Relaxed structures: Ibam SiS2(010) on Fm-3m PbS(100)

5 cells of SiS2(010) on 9 of PbS(100), with [201] along [011]; the film is strained by +2.1% and +1.1% in the plane and −1.9% along its normal. The learned potential PET-MAD placed the film on the substrate, for up to three pairs of terminations. DFT then relaxed up to 6 Å on each side of the interface, with the rest of the substrate held and the rest of the film rigid, and the same atoms of each slab alone.

The interface (72 Pb, 152 S and 40 Si atoms), relaxed in r2SCAN+rVV10:
264
Lattice="12.6099 0 0 0 12.6099 0 0 0 53.76" pbc="T T F"
Pb 2.106 2.104 6.637
Pb 6.309 2.104 6.637
Pb 10.513 2.104 6.637
Pb 2.106 6.307 6.637
Pb 6.309 6.307 6.637
Pb 10.513 6.307 6.637
Pb 2.106 10.511 6.637
Pb 6.309 10.511 6.637
Pb 10.513 10.511 6.637
S 0.006 0.008 6.684
S 4.209 0.008 6.684
S 8.413 0.008 6.684
S 0.006 4.211 6.684
S 4.209 4.211 6.684
S 8.413 4.211 6.684
S 0.006 8.414 6.684
S 4.209 8.414 6.684
S 8.413 8.414 6.684
S 2.107 2.099 9.415
S 6.31 2.099 9.415
S 10.514 2.099 9.415
S 2.107 6.302 9.415
S 6.31 6.302 9.415
S 10.514 6.302 9.415
S 2.107 10.505 9.415
S 6.31 10.505 9.415
S 10.514 10.505 9.415
Pb 0.003 4.201 9.458
Pb 4.206 4.201 9.458
Pb 8.409 4.201 9.458
Pb 0.003 8.404 9.458
Pb 4.206 8.404 9.458
Pb 8.409 8.404 9.458
Pb 0.003 12.607 9.458
Pb 4.206 12.607 9.458
Pb 8.409 12.607 9.458
S 0 0 12.567
S 4.203 0 12.567
S 8.407 0 12.567
Pb 2.102 2.102 12.567
Pb 6.305 2.102 12.567
Pb 10.508 2.102 12.567
S 0 4.203 12.567
S 4.203 4.203 12.567
S 8.407 4.203 12.567
Pb 2.102 6.305 12.567
Pb 6.305 6.305 12.567
Pb 10.508 6.305 12.567
S 0 8.407 12.567
S 4.203 8.407 12.567
S 8.407 8.407 12.567
Pb 2.102 10.508 12.567
Pb 6.305 10.508 12.567
Pb 10.508 10.508 12.567
Pb 0 0 15.54
Pb 4.203 0 15.54
Pb 8.407 0 15.54
S 2.102 2.102 15.54
S 6.305 2.102 15.54
S 10.508 2.102 15.54
Pb 0 4.203 15.54
Pb 4.203 4.203 15.54
Pb 8.407 4.203 15.54
S 2.102 6.305 15.54
S 6.305 6.305 15.54
S 10.508 6.305 15.54
Pb 0 8.407 15.54
Pb 4.203 8.407 15.54
Pb 8.407 8.407 15.54
S 2.102 10.508 15.54
S 6.305 10.508 15.54
S 10.508 10.508 15.54
S 0 0 18.512
S 4.203 0 18.512
S 8.407 0 18.512
Pb 2.102 2.102 18.512
Pb 6.305 2.102 18.512
Pb 10.508 2.102 18.512
S 0 4.203 18.512
S 4.203 4.203 18.512
S 8.407 4.203 18.512
Pb 2.102 6.305 18.512
Pb 6.305 6.305 18.512
Pb 10.508 6.305 18.512
S 0 8.407 18.512
S 4.203 8.407 18.512
S 8.407 8.407 18.512
Pb 2.102 10.508 18.512
Pb 6.305 10.508 18.512
Pb 10.508 10.508 18.512
Pb 0 0 21.484
Pb 4.203 0 21.484
Pb 8.407 0 21.484
S 2.102 2.102 21.484
S 6.305 2.102 21.484
S 10.508 2.102 21.484
Pb 0 4.203 21.484
Pb 4.203 4.203 21.484
Pb 8.407 4.203 21.484
S 2.102 6.305 21.484
S 6.305 6.305 21.484
S 10.508 6.305 21.484
Pb 0 8.407 21.484
Pb 4.203 8.407 21.484
Pb 8.407 8.407 21.484
S 2.102 10.508 21.484
S 6.305 10.508 21.484
S 10.508 10.508 21.484
S 4.189 0.001 24.584
S 8.408 0.004 24.635
Pb 2.097 2.105 24.569
Pb 6.304 2.096 24.582
Pb 10.514 2.101 24.57
S 4.201 4.206 24.65
Pb 2.098 6.306 24.581
Pb 6.306 6.295 24.571
Pb 10.5 6.3 24.572
S 4.217 8.405 24.584
S 8.39 8.418 24.629
S 12.601 8.406 24.636
Pb 2.099 10.499 24.58
Pb 6.304 10.513 24.579
Pb 10.506 10.505 24.571
S 0.016 12.598 24.637
S 8.409 4.183 24.651
S 12.606 4.223 24.656
S 2.085 2.149 27.343
S 10.56 2.073 27.326
S 6.331 6.272 27.349
S 10.46 6.339 27.332
S 10.507 10.519 27.344
S 6.301 2.101 27.372
Pb 0.027 4.181 27.428
Pb 4.2 4.186 27.418
Pb 8.369 4.195 27.425
S 2.097 6.328 27.368
Pb 4.194 8.414 27.369
Pb 8.408 8.378 27.399
Pb 12.593 8.382 27.414
S 2.131 10.481 27.391
S 6.281 10.544 27.392
Pb 4.2 12.574 27.371
Pb 8.416 12.6 27.411
Pb 12.589 12.603 27.405
S 9.703 2.246 30.736
S 6.455 3.816 30.686
S 2.111 4.712 30.682
S 11.482 6.301 30.721
S 1.287 1.173 30.827
S 7.272 7.361 30.817
S 3.893 8.789 30.771
S 12.269 9.85 30.75
S 8.915 11.306 30.753
S 4.661 12.357 30.768
Si 2.989 0.469 31.904
Si 9.295 0.481 31.877
Si 1.724 2.982 31.882
Si 8.058 3.01 31.863
Si 0.512 5.53 31.854
Si 6.839 5.553 31.877
Si 5.571 8.066 31.897
Si 11.888 8.062 31.87
Si 4.281 10.573 31.887
Si 10.592 10.575 31.871
S 7.61 1.229 32.971
S 3.423 2.269 32.98
S 0.081 3.771 33.005
S 8.483 4.774 33.007
S 5.141 6.268 32.975
S 0.96 7.309 32.966
S 10.212 8.789 32.992
S 5.955 9.854 33.01
S 2.613 11.292 33.019
S 10.97 12.359 32.998
S 0.915 1.008 35.447
S 10.175 2.485 35.45
S 5.959 3.53 35.447
S 2.61 5.007 35.45
S 11.003 6.052 35.447
S 7.654 7.529 35.45
S 3.437 8.574 35.447
S 0.087 10.051 35.45
S 8.481 11.096 35.447
S 5.131 12.573 35.45
Si 5.545 1.746 36.557
Si 11.852 1.747 36.557
Si 4.286 4.269 36.557
Si 10.589 4.268 36.557
Si 3.023 6.79 36.557
Si 9.33 6.79 36.557
Si 1.764 9.312 36.557
Si 8.067 9.312 36.557
Si 0.501 11.834 36.557
Si 6.808 11.835 36.557
S 7.221 1.009 37.663
S 3.871 2.486 37.666
S 12.265 3.531 37.663
S 8.915 5.008 37.666
S 4.699 6.053 37.663
S 1.349 7.53 37.666
S 9.743 8.575 37.663
S 6.393 10.052 37.666
S 2.177 11.097 37.663
S 11.437 12.574 37.666
S 1.349 1.224 40.108
S 9.742 2.269 40.105
S 6.393 3.746 40.108
S 2.176 4.791 40.105
S 11.436 6.268 40.108
S 7.22 7.313 40.105
S 3.87 8.79 40.108
S 12.264 9.835 40.105
S 8.915 11.312 40.108
S 4.698 12.357 40.105
Si 3.025 0.486 41.215
Si 9.328 0.485 41.215
Si 1.762 3.007 41.215
Si 8.069 3.008 41.215
Si 0.503 5.53 41.215
Si 6.806 5.529 41.215
Si 5.547 8.052 41.215
Si 11.85 8.051 41.215
Si 4.284 10.573 41.215
Si 10.591 10.574 41.215
S 7.654 1.226 42.324
S 3.438 2.27 42.322
S 0.088 3.748 42.324
S 8.482 4.792 42.322
S 5.132 6.269 42.324
S 0.916 7.314 42.322
S 10.176 8.791 42.324
S 5.96 9.836 42.322
S 2.61 11.313 42.324
S 11.004 12.358 42.322
S 0.9 1.007 44.846
S 10.183 2.496 44.846
S 5.944 3.529 44.846
S 2.617 5.018 44.846
S 10.988 6.051 44.846
S 7.661 7.54 44.846
S 3.422 8.573 44.846
S 0.095 10.062 44.846
S 8.466 11.095 44.846
S 5.139 12.584 44.846
Si 5.541 1.751 45.971
Si 11.845 1.751 45.97
Si 4.279 4.273 45.97
Si 10.585 4.273 45.971
Si 3.019 6.795 45.971
Si 9.323 6.795 45.97
Si 1.757 9.317 45.97
Si 8.063 9.317 45.971
Si 0.497 11.839 45.971
Si 6.801 11.839 45.97
S 7.19 1 47.11
S 3.885 2.501 47.105
S 12.234 3.522 47.11
S 8.929 5.023 47.105
S 4.668 6.044 47.11
S 1.363 7.545 47.105
S 9.712 8.566 47.11
S 6.407 10.067 47.105
S 2.146 11.088 47.11
S 11.451 12.589 47.105

The strained slab of Ibam SiS2(010) alone (80 S and 40 Si atoms), relaxed in r2SCAN+rVV10:
120
Lattice="12.6099 0 0 0 12.6099 0 0 0 30.24" pbc="T T F"
S 1.366 1.237 6.898
S 9.711 2.257 6.893
S 6.411 3.76 6.898
S 2.145 4.778 6.893
S 11.454 6.281 6.898
S 7.189 7.3 6.893
S 3.888 8.803 6.899
S 12.233 9.822 6.893
S 8.933 11.326 6.898
S 4.666 12.344 6.893
Si 3.019 0.486 8.034
Si 9.325 0.487 8.035
Si 1.758 3.008 8.035
Si 8.063 3.009 8.034
Si 0.497 5.531 8.034
Si 6.803 5.53 8.035
Si 5.541 8.053 8.034
Si 11.846 8.052 8.035
Si 4.28 10.574 8.036
Si 10.585 10.575 8.034
S 7.663 1.233 9.159
S 3.421 2.264 9.159
S 0.097 3.754 9.159
S 8.466 4.787 9.158
S 5.141 6.277 9.16
S 0.9 7.309 9.158
S 10.184 8.798 9.16
S 5.944 9.831 9.159
S 2.618 11.32 9.16
S 10.989 12.353 9.159
S 0.917 1.004 11.685
S 10.177 2.481 11.688
S 5.961 3.526 11.685
S 2.611 5.003 11.688
S 11.005 6.048 11.685
S 7.655 7.525 11.688
S 3.439 8.57 11.685
S 0.089 10.047 11.688
S 8.483 11.092 11.685
S 5.133 12.569 11.688
Si 5.547 1.742 12.795
Si 11.854 1.743 12.795
Si 4.288 4.265 12.795
Si 10.591 4.264 12.795
Si 3.025 6.786 12.795
Si 9.332 6.787 12.795
Si 1.766 9.309 12.795
Si 8.069 9.308 12.795
Si 0.503 11.83 12.795
Si 6.81 11.831 12.795
S 7.223 1.005 13.901
S 3.873 2.483 13.904
S 12.267 3.527 13.901
S 8.917 5.005 13.904
S 4.701 6.049 13.901
S 1.351 7.527 13.904
S 9.745 8.571 13.901
S 6.395 10.049 13.904
S 2.179 11.093 13.901
S 11.438 12.57 13.904
S 1.35 1.22 16.346
S 9.744 2.265 16.343
S 6.394 3.742 16.346
S 2.178 4.787 16.343
S 11.438 6.264 16.346
S 7.222 7.309 16.343
S 3.872 8.786 16.346
S 12.266 9.831 16.343
S 8.916 11.308 16.346
S 4.7 12.353 16.343
Si 3.027 0.482 17.453
Si 9.33 0.481 17.453
Si 1.764 3.003 17.453
Si 8.071 3.004 17.453
Si 0.505 5.526 17.453
Si 6.808 5.525 17.453
Si 5.549 8.048 17.453
Si 11.852 8.047 17.453
Si 4.286 10.569 17.453
Si 10.593 10.57 17.453
S 7.656 1.222 18.562
S 3.44 2.266 18.559
S 0.09 3.744 18.562
S 8.484 4.788 18.559
S 5.134 6.266 18.562
S 0.918 7.31 18.559
S 10.178 8.787 18.562
S 5.962 9.832 18.559
S 2.612 11.309 18.562
S 11.006 12.354 18.559
S 0.902 1.003 21.084
S 10.185 2.492 21.084
S 5.946 3.525 21.084
S 2.619 5.014 21.084
S 10.99 6.047 21.084
S 7.663 7.536 21.084
S 3.424 8.569 21.084
S 0.097 10.058 21.084
S 8.468 11.091 21.084
S 5.141 12.58 21.084
Si 5.543 1.747 22.209
Si 11.847 1.747 22.208
Si 4.281 4.269 22.208
Si 10.587 4.269 22.209
Si 3.021 6.791 22.209
Si 9.325 6.791 22.208
Si 1.759 9.313 22.208
Si 8.065 9.313 22.209
Si 0.499 11.835 22.209
Si 6.803 11.835 22.208
S 7.192 0.996 23.348
S 3.887 2.497 23.343
S 12.236 3.518 23.348
S 8.931 5.019 23.343
S 4.67 6.04 23.348
S 1.365 7.541 23.343
S 9.714 8.562 23.348
S 6.409 10.063 23.343
S 2.148 11.084 23.348
S 11.453 12.585 23.343
